Relaxed surfaces of InTaO4 (P2/c)

Miller indices refer to the conventional cell with roughly a = 4.8 Å, b = 5.8 Å, c = 5.2 Å, beta = 91.4°. A slab's termination, or an adsorbate's site, needn't be the most stable one. Unless it was free, the lattice is the bulk crystal's, which may come from another functional.

A (100) slab (6 In, 24 O and 6 Ta atoms), relaxed in r2SCAN+rVV10:
36
Lattice="5.1542 0 0 0 5.7774 0 0 0 29.393" pbc="T T F"
In 1.432 0.832 8.176
O 3.373 0.804 8.442
O 0.532 4.902 8.455
O 0.309 2.336 8.78
O 2.868 3.443 8.898
Ta 1.289 3.866 9.823
Ta 3.82 1.972 9.894
O 2.129 2.187 10.89
O 4.771 3.449 10.92
O 4.581 0.671 11.091
O 1.995 5.102 11.084
In 1.158 0.993 12.314
In 3.762 4.766 12.252
O 2.956 0.679 13.449
O 0.367 5.071 13.441
O 2.761 3.477 13.64
O 0.186 2.288 13.669
Ta 3.695 1.893 14.693
Ta 1.13 3.884 14.7
O 4.639 3.489 15.724
O 2.064 2.3 15.753
O 1.869 5.098 15.944
O 4.458 0.706 15.952
In 1.063 1.012 17.141
In 3.667 4.785 17.079
O 2.83 0.676 18.309
O 0.244 5.107 18.302
O 0.054 2.328 18.473
O 2.696 3.59 18.503
Ta 1.005 3.805 19.499
Ta 3.537 1.911 19.569
O 1.957 2.334 20.495
O 4.516 3.441 20.613
O 4.294 0.875 20.938
O 1.453 4.973 20.951
In 3.393 4.945 21.217

A (100) slab (10 In, 40 O and 10 Ta atoms), relaxed in r2SCAN+rVV10 with the first 22 atoms held:
60
Lattice="5.1542 0 0 0 5.7774 0 0 0 39.055" pbc="T T F"
O 2.065 2.299 15.737
O 4.642 3.479 15.737
O 4.452 0.685 15.949
O 1.875 5.092 15.949
In 1.069 1.028 17.112
In 3.646 4.75 17.112
O 2.84 0.685 18.274
O 0.263 5.092 18.274
O 0.074 2.299 18.487
O 2.651 3.479 18.487
Ta 3.591 1.883 19.527
Ta 1.014 3.894 19.527
O 1.955 2.299 20.568
O 4.532 3.479 20.568
O 4.343 0.685 20.78
O 1.766 5.092 20.78
In 0.96 1.028 21.943
In 3.537 4.75 21.943
O 2.731 0.685 23.105
O 0.153 5.092 23.105
O 5.118 2.299 23.318
O 2.541 3.479 23.318
In 1.433 0.834 8.175
O 3.374 0.803 8.444
O 0.533 4.903 8.454
O 0.309 2.337 8.78
O 2.868 3.442 8.897
Ta 1.289 3.867 9.823
Ta 3.821 1.972 9.895
O 2.13 2.19 10.891
O 4.772 3.45 10.92
O 4.581 0.671 11.092
O 1.995 5.103 11.083
In 1.159 0.994 12.313
In 3.761 4.763 12.253
O 2.956 0.678 13.447
O 0.367 5.074 13.444
O 2.762 3.479 13.642
O 0.186 2.29 13.669
Ta 3.702 1.883 14.695
Ta 1.13 3.886 14.699
Ta 3.476 1.891 24.356
Ta 0.904 3.895 24.36
O 1.844 2.298 25.413
O 4.42 3.487 25.386
O 4.239 0.704 25.611
O 1.65 5.099 25.608
In 3.447 4.783 26.742
In 0.845 1.014 26.802
O 2.611 0.674 27.972
O 0.025 5.106 27.962
O 4.988 2.327 28.135
O 2.476 3.588 28.164
Ta 3.316 1.91 29.232
Ta 0.785 3.805 29.16
O 1.738 2.335 30.158
O 4.297 3.441 30.275
O 4.072 0.874 30.601
O 1.232 4.975 30.611
In 3.172 4.943 30.879
